Relaxed structures: P21/m MoTe2(001) on Fm-3m K2Se(111)

7 cells of MoTe2(001) on 6 of K2Se(111), with [120] along [1-21]; the film is strained by +1.1% and −3.3% in the plane and +2.0% along its normal. The learned potential PET-MAD placed the film on the substrate, for up to three pairs of terminations. DFT then relaxed up to 6 Å on each side of the interface, with the rest of the substrate held and the rest of the film rigid, and the same atoms of each slab alone.

The interface (60 K, 28 Mo, 30 Se and 56 Te atoms), relaxed in r2SCAN+rVV10:
174
Lattice="0 9.3523 0 -16.1987 0 0 0 0 48" pbc="T T F"
K -13.501 1.564 6.982
K -8.101 1.564 6.982
K -2.702 1.564 6.982
K -10.801 6.24 6.982
K -5.401 6.24 6.982
K -0.002 6.24 6.982
Se -10.799 3.121 8.058
Se -5.399 3.121 8.058
Se 0 3.121 8.058
Se -13.498 7.797 8.058
Se -8.099 7.797 8.058
Se -2.699 7.797 8.058
K -16.193 0.008 9.189
K -10.794 0.008 9.189
K -5.394 0.008 9.189
K -13.493 4.685 9.189
K -8.094 4.685 9.189
K -2.694 4.685 9.189
K -10.799 3.117 11.377
K -5.4 3.117 11.377
K 0 3.117 11.377
K -13.499 7.794 11.377
K -8.099 7.794 11.377
K -2.7 7.794 11.377
Se -10.799 0 12.48
Se -5.4 0 12.48
Se 0 0 12.48
Se -13.499 4.676 12.48
Se -8.099 4.676 12.48
Se -2.7 4.676 12.48
K -13.499 1.559 13.582
K -8.099 1.559 13.582
K -2.7 1.559 13.582
K -10.799 6.235 13.582
K -5.4 6.235 13.582
K 0 6.235 13.582
K -10.799 0 15.786
K -5.4 0 15.786
K 0 0 15.786
K -13.499 4.676 15.786
K -8.099 4.676 15.786
K -2.7 4.676 15.786
Se -13.499 1.559 16.888
Se -8.099 1.559 16.888
Se -2.7 1.559 16.888
Se -10.799 6.235 16.888
Se -5.4 6.235 16.888
Se 0 6.235 16.888
K -10.799 3.117 17.99
K -5.4 3.117 17.99
K 0 3.117 17.99
K -13.499 7.794 17.99
K -8.099 7.794 17.99
K -2.7 7.794 17.99
K -13.499 1.559 20.195
K -8.099 1.559 20.195
K -2.7 1.559 20.195
K -10.799 6.235 20.195
K -5.4 6.235 20.195
K 0 6.235 20.195
Se -10.799 3.117 21.297
Se -5.4 3.117 21.297
Se 0 3.117 21.297
Se -13.499 7.794 21.297
Se -8.099 7.794 21.297
Se -2.7 7.794 21.297
K -10.813 0.016 22.429
K -13.501 4.687 22.448
K -8.105 4.678 22.374
K -2.687 4.666 22.388
K -5.392 9.343 22.36
K -16.182 9.351 22.434
K -5.384 3.084 24.56
K -8.131 7.846 24.582
K -2.637 7.776 24.602
K -16.176 3.092 24.656
K -10.806 3.162 24.657
K -13.478 7.786 24.704
Se -8.097 4.707 25.622
Se -5.388 9.35 25.607
Se -10.765 0.06 25.733
Se -2.688 4.618 25.666
Se -13.485 4.699 25.782
Se -16.188 9.315 25.759
K -5.398 6.235 26.473
K -7.982 1.65 26.813
K -2.761 1.467 26.878
K -13.49 1.565 26.924
K -0.073 6.143 27.001
K -10.646 6.354 26.97
Te -0.551 0.951 29.819
Te -9.836 2.272 29.844
Te -2.873 3.62 29.82
Te -12.145 4.919 29.846
Te -14.417 7.617 29.824
Te -7.503 8.943 29.82
Te -5.186 6.281 29.862
Te -3.996 0.301 30.398
Te -6.318 2.966 30.388
Te -15.573 4.311 30.392
Te -8.638 5.639 30.403
Te -1.68 6.984 30.395
Te -10.935 8.295 30.4
Te -13.259 1.626 30.458
Mo -9.108 0.537 31.779
Mo -2.178 1.894 31.784
Mo -11.432 3.216 31.806
Mo -4.476 4.54 31.781
Mo -13.736 5.88 31.789
Mo -6.813 7.238 31.784
Mo -16.047 8.573 31.761
Mo -6.29 0.654 31.987
Mo -15.575 2.014 32.002
Mo -8.606 3.323 31.999
Mo -1.658 4.662 31.994
Mo -10.923 5.985 32.016
Mo -3.966 7.332 31.998
Mo -13.204 8.634 32.003
Te -11.392 0.884 33.38
Te -4.462 2.235 33.372
Te -13.725 3.574 33.385
Te -6.771 4.91 33.362
Te -16.03 6.256 33.361
Te -9.088 7.579 33.376
Te -2.136 8.923 33.359
Te -14.845 0.26 33.934
Te -7.896 1.593 33.949
Te -5.584 8.281 33.947
Te -0.972 2.944 33.964
Te -10.208 4.263 33.969
Te -3.274 5.604 33.95
Te -12.532 6.927 33.973
Te -3.132 1.043 37.004
Te -12.389 2.379 37.004
Te -5.446 3.715 37.004
Te -14.703 5.051 37.004
Te -7.76 6.387 37.004
Te -0.818 7.723 37.004
Te -10.075 9.059 37.004
Te -6.626 0.357 37.567
Te -15.882 1.694 37.567
Te -8.94 3.03 37.567
Te -1.998 4.366 37.567
Te -11.254 5.702 37.567
Te -4.312 7.038 37.567
Te -13.568 8.374 37.567
Mo -1.51 0.114 38.968
Mo -10.766 1.45 38.968
Mo -3.824 2.786 38.968
Mo -13.081 4.122 38.968
Mo -6.138 5.458 38.968
Mo -15.395 6.794 38.968
Mo -8.452 8.13 38.968
Mo -13.603 1.328 39.17
Mo -6.66 2.664 39.17
Mo -15.917 4 39.17
Mo -8.974 5.337 39.17
Mo -2.032 6.673 39.17
Mo -11.288 8.008 39.17
Mo -4.346 9.345 39.17
Te -8.486 1.084 40.593
Te -1.543 2.42 40.593
Te -10.8 3.756 40.593
Te -3.857 5.092 40.593
Te -13.114 6.428 40.593
Te -6.172 7.764 40.593
Te -15.428 9.1 40.593
Te -11.975 0.398 41.134
Te -5.033 1.734 41.134
Te -14.289 3.07 41.134
Te -7.347 4.406 41.134
Te -0.405 5.742 41.134
Te -9.661 7.078 41.134
Te -2.719 8.414 41.134

The strained slab of P21/m MoTe2(001) alone (28 Mo and 56 Te atoms), relaxed in r2SCAN+rVV10:
84
Lattice="0 9.3523 0 -16.1987 0 0 0 0 25.6" pbc="T T F"
Te -0.482 0.978 7.1
Te -9.741 2.317 7.101
Te -2.8 3.657 7.099
Te -12.059 4.986 7.103
Te -5.115 6.325 7.1
Te -14.37 7.655 7.102
Te -7.426 8.995 7.099
Te -3.926 0.342 7.673
Te -13.183 1.676 7.676
Te -6.242 3.015 7.675
Te -15.5 4.346 7.682
Te -8.559 5.686 7.678
Te -1.615 7.022 7.672
Te -10.871 8.357 7.675
Mo -9.034 0.586 9.05
Mo -2.094 1.927 9.046
Mo -11.352 3.261 9.051
Mo -4.415 4.6 9.051
Mo -13.668 5.93 9.054
Mo -6.725 7.269 9.051
Mo -15.978 8.598 9.051
Mo -6.218 0.697 9.271
Mo -15.471 2.023 9.274
Mo -8.537 3.371 9.275
Mo -1.601 4.713 9.274
Mo -10.853 6.044 9.275
Mo -3.91 7.381 9.272
Mo -13.16 8.709 9.274
Te -11.327 0.944 10.638
Te -4.386 2.282 10.637
Te -13.644 3.614 10.64
Te -6.702 4.956 10.641
Te -15.961 6.288 10.644
Te -9.015 7.627 10.639
Te -2.074 8.965 10.635
Te -14.772 0.301 11.229
Te -7.828 1.644 11.226
Te -0.889 2.979 11.222
Te -10.146 4.317 11.227
Te -3.207 5.655 11.229
Te -12.46 6.987 11.23
Te -5.516 8.327 11.227
Te -2.958 1.179 14.27
Te -12.215 2.515 14.27
Te -5.272 3.851 14.27
Te -14.529 5.187 14.27
Te -7.587 6.523 14.27
Te -0.644 7.859 14.27
Te -9.901 9.195 14.27
Te -6.452 0.494 14.833
Te -15.708 1.83 14.833
Te -8.766 3.166 14.833
Te -1.824 4.502 14.833
Te -11.08 5.838 14.833
Te -4.138 7.174 14.833
Te -13.394 8.51 14.833
Mo -1.336 0.25 16.233
Mo -10.593 1.586 16.233
Mo -3.65 2.922 16.233
Mo -12.907 4.258 16.233
Mo -5.964 5.594 16.233
Mo -15.221 6.93 16.233
Mo -8.278 8.266 16.233
Mo -4.172 0.128 16.436
Mo -13.429 1.464 16.436
Mo -6.487 2.8 16.436
Mo -15.743 4.136 16.436
Mo -8.801 5.473 16.436
Mo -1.858 6.809 16.436
Mo -11.115 8.145 16.436
Te -8.312 1.22 17.858
Te -1.37 2.556 17.858
Te -10.626 3.892 17.858
Te -3.684 5.228 17.858
Te -12.94 6.564 17.858
Te -5.998 7.9 17.858
Te -15.254 9.236 17.858
Te -11.801 0.534 18.399
Te -4.859 1.87 18.399
Te -14.116 3.206 18.399
Te -7.173 4.542 18.399
Te -0.231 5.878 18.399
Te -9.487 7.214 18.399
Te -2.545 8.55 18.399

The interface (60 K, 28 Mo, 30 Se and 56 Te atoms), relaxed in r2SCAN+rVV10:
174
Lattice="0 9.3523 0 -16.1987 0 0 0 0 48" pbc="T T F"
K -13.501 1.564 6.953
K -8.101 1.564 6.953
K -2.702 1.564 6.953
K -10.801 6.24 6.953
K -5.401 6.24 6.953
K -0.002 6.24 6.953
Se -10.799 3.121 8.029
Se -5.399 3.121 8.029
Se 0 3.121 8.029
Se -13.498 7.797 8.029
Se -8.099 7.797 8.029
Se -2.699 7.797 8.029
K -16.193 0.008 9.16
K -10.794 0.008 9.16
K -5.394 0.008 9.16
K -13.493 4.685 9.16
K -8.094 4.685 9.16
K -2.694 4.685 9.16
K -10.799 3.117 11.348
K -5.4 3.117 11.348
K 0 3.117 11.348
K -13.499 7.794 11.348
K -8.099 7.794 11.348
K -2.7 7.794 11.348
Se -10.799 0 12.45
Se -5.4 0 12.45
Se 0 0 12.45
Se -13.499 4.676 12.45
Se -8.099 4.676 12.45
Se -2.7 4.676 12.45
K -13.499 1.559 13.552
K -8.099 1.559 13.552
K -2.7 1.559 13.552
K -10.799 6.235 13.552
K -5.4 6.235 13.552
K 0 6.235 13.552
K -10.799 0 15.757
K -5.4 0 15.757
K 0 0 15.757
K -13.499 4.676 15.757
K -8.099 4.676 15.757
K -2.7 4.676 15.757
Se -13.499 1.559 16.859
Se -8.099 1.559 16.859
Se -2.7 1.559 16.859
Se -10.799 6.235 16.859
Se -5.4 6.235 16.859
Se 0 6.235 16.859
K -10.799 3.117 17.961
K -5.4 3.117 17.961
K 0 3.117 17.961
K -13.499 7.794 17.961
K -8.099 7.794 17.961
K -2.7 7.794 17.961
K -13.499 1.559 20.165
K -8.099 1.559 20.165
K -2.7 1.559 20.165
K -10.799 6.235 20.165
K -5.4 6.235 20.165
K 0 6.235 20.165
Se -10.799 3.117 21.268
Se -5.4 3.117 21.268
Se 0 3.117 21.268
Se -13.499 7.794 21.268
Se -8.099 7.794 21.268
Se -2.7 7.794 21.268
K -2.693 4.664 22.345
K -5.4 9.344 22.345
K -10.81 0.01 22.405
K -13.498 4.684 22.416
K -8.109 4.685 22.37
K -16.181 9.348 22.398
K -5.436 3.085 24.54
K -16.177 3.073 24.606
K -10.806 3.147 24.629
K -8.154 7.834 24.59
K -2.661 7.775 24.555
K -13.489 7.78 24.677
Se -5.42 -0.001 25.597
Se -2.712 4.61 25.595
Se -8.116 4.702 25.642
Se -10.785 0.039 25.722
Se -13.501 4.682 25.742
Se -0.004 9.307 25.716
K -5.373 6.24 26.492
K -2.772 1.497 26.763
K -13.487 1.559 26.919
K -8.029 1.638 26.896
K -0.126 6.106 26.895
K -10.72 6.311 27.015
Te -10.37 2.028 29.819
Te -3.415 3.373 29.839
Te -12.686 4.705 29.829
Te -8.042 8.69 29.816
Te -1.089 0.699 29.853
Te -5.729 6.038 29.867
Te -14.961 7.406 29.855
Te -4.591 0.007 30.403
Te -6.906 2.671 30.404
Te -16.175 4.022 30.407
Te -9.235 5.336 30.403
Te -2.281 6.691 30.408
Te -11.54 8.004 30.401
Te -13.858 1.344 30.45
Mo -8.738 1.074 31.766
Mo -1.808 2.434 31.798
Mo -11.063 3.754 31.779
Mo -4.104 5.092 31.792
Mo -13.368 6.43 31.796
Mo -6.435 7.782 31.787
Mo -15.686 9.112 31.805
Mo -11.552 0.963 31.997
Mo -4.617 2.314 32.011
Mo -13.893 3.673 32.012
Mo -6.948 4.99 32.005
Mo -16.191 6.336 32.014
Mo -9.251 7.655 31.998
Mo -2.309 9.007 32.019
Te -6.46 0.733 33.374
Te -15.719 2.079 33.391
Te -8.774 3.393 33.361
Te -1.825 4.748 33.382
Te -11.079 6.066 33.374
Te -4.145 7.414 33.375
Te -13.393 8.745 33.382
Te -12.261 2.706 33.948
Te -9.938 0.038 33.951
Te -3.009 1.382 33.975
Te -5.324 4.051 33.959
Te -14.577 5.392 33.973
Te -7.636 6.722 33.959
Te -0.694 8.06 33.974
Te -14.483 0.791 37.004
Te -7.54 2.127 37.004
Te -0.598 3.463 37.004
Te -9.854 4.799 37.004
Te -2.912 6.135 37.004
Te -12.168 7.471 37.004
Te -5.226 8.807 37.004
Te -1.737 0.142 37.568
Te -10.993 1.478 37.568
Te -4.051 2.814 37.568
Te -13.307 4.15 37.568
Te -6.365 5.486 37.568
Te -15.621 6.822 37.568
Te -8.679 8.158 37.568
Mo -6.855 0.388 38.966
Mo -16.111 1.724 38.966
Mo -9.169 3.06 38.966
Mo -2.227 4.396 38.966
Mo -11.483 5.732 38.966
Mo -4.541 7.068 38.966
Mo -13.797 8.404 38.966
Mo -4.017 0.507 39.17
Mo -13.274 1.843 39.17
Mo -6.331 3.179 39.17
Mo -15.588 4.515 39.17
Mo -8.646 5.851 39.17
Mo -1.703 7.187 39.17
Mo -10.96 8.523 39.17
Te -9.132 0.753 40.591
Te -2.19 2.09 40.591
Te -11.447 3.426 40.591
Te -4.504 4.762 40.591
Te -13.761 6.098 40.591
Te -6.818 7.434 40.591
Te -16.075 8.77 40.591
Te -12.585 0.099 41.132
Te -5.643 1.435 41.132
Te -14.899 2.771 41.132
Te -7.957 4.107 41.132
Te -1.015 5.443 41.132
Te -10.271 6.779 41.132
Te -3.329 8.116 41.132

The strained slab of P21/m MoTe2(001) alone (28 Mo and 56 Te atoms), relaxed in r2SCAN+rVV10:
84
Lattice="0 9.3523 0 -16.1987 0 0 0 0 25.6" pbc="T T F"
Te -1.044 0.756 7.113
Te -10.302 2.092 7.11
Te -3.359 3.428 7.111
Te -12.614 4.766 7.114
Te -5.672 6.1 7.112
Te -14.93 7.437 7.111
Te -7.987 8.772 7.111
Te -4.539 0.062 7.688
Te -13.797 1.399 7.688
Te -6.854 2.735 7.689
Te -16.109 4.071 7.69
Te -9.167 5.406 7.687
Te -2.225 6.743 7.689
Te -11.481 8.08 7.691
Mo -8.689 1.151 9.058
Mo -1.747 2.489 9.06
Mo -10.999 3.821 9.06
Mo -4.059 5.157 9.06
Mo -13.319 6.499 9.061
Mo -6.373 7.832 9.06
Mo -15.629 9.166 9.06
Mo -11.506 1.045 9.288
Mo -4.56 2.375 9.288
Mo -13.815 3.712 9.29
Mo -6.875 5.05 9.288
Mo -16.132 6.386 9.288
Mo -9.185 7.716 9.288
Mo -2.246 9.056 9.289
Te -6.399 0.792 10.647
Te -15.654 2.128 10.647
Te -8.709 3.463 10.649
Te -1.769 4.8 10.649
Te -11.025 6.135 10.646
Te -4.083 7.471 10.648
Te -13.339 8.809 10.65
Te -9.884 0.101 11.237
Te -2.942 1.438 11.24
Te -12.197 2.776 11.242
Te -5.256 4.11 11.239
Te -14.512 5.447 11.24
Te -7.568 6.782 11.242
Te -0.627 8.119 11.241
Te -14.282 0.97 14.277
Te -7.34 2.306 14.277
Te -0.397 3.642 14.277
Te -9.654 4.978 14.277
Te -2.712 6.314 14.277
Te -11.968 7.65 14.277
Te -5.026 8.986 14.277
Te -1.536 0.321 14.841
Te -10.793 1.657 14.841
Te -3.85 2.993 14.841
Te -13.107 4.329 14.841
Te -6.164 5.665 14.841
Te -15.421 7.001 14.841
Te -8.479 8.338 14.841
Mo -6.654 0.567 16.239
Mo -15.911 1.903 16.239
Mo -8.969 3.239 16.239
Mo -2.026 4.575 16.239
Mo -11.283 5.911 16.239
Mo -4.34 7.247 16.239
Mo -13.597 8.583 16.239
Mo -3.817 0.686 16.442
Mo -13.073 2.022 16.442
Mo -6.131 3.358 16.442
Mo -15.387 4.694 16.442
Mo -8.445 6.03 16.442
Mo -1.503 7.366 16.442
Mo -10.759 8.702 16.442
Te -8.932 0.933 17.864
Te -1.99 2.269 17.864
Te -11.246 3.605 17.864
Te -4.304 4.941 17.864
Te -13.56 6.277 17.864
Te -6.618 7.613 17.864
Te -15.874 8.949 17.864
Te -12.385 0.279 18.405
Te -5.442 1.615 18.405
Te -14.699 2.951 18.405
Te -7.756 4.287 18.405
Te -0.814 5.623 18.405
Te -10.071 6.959 18.405
Te -3.128 8.295 18.405
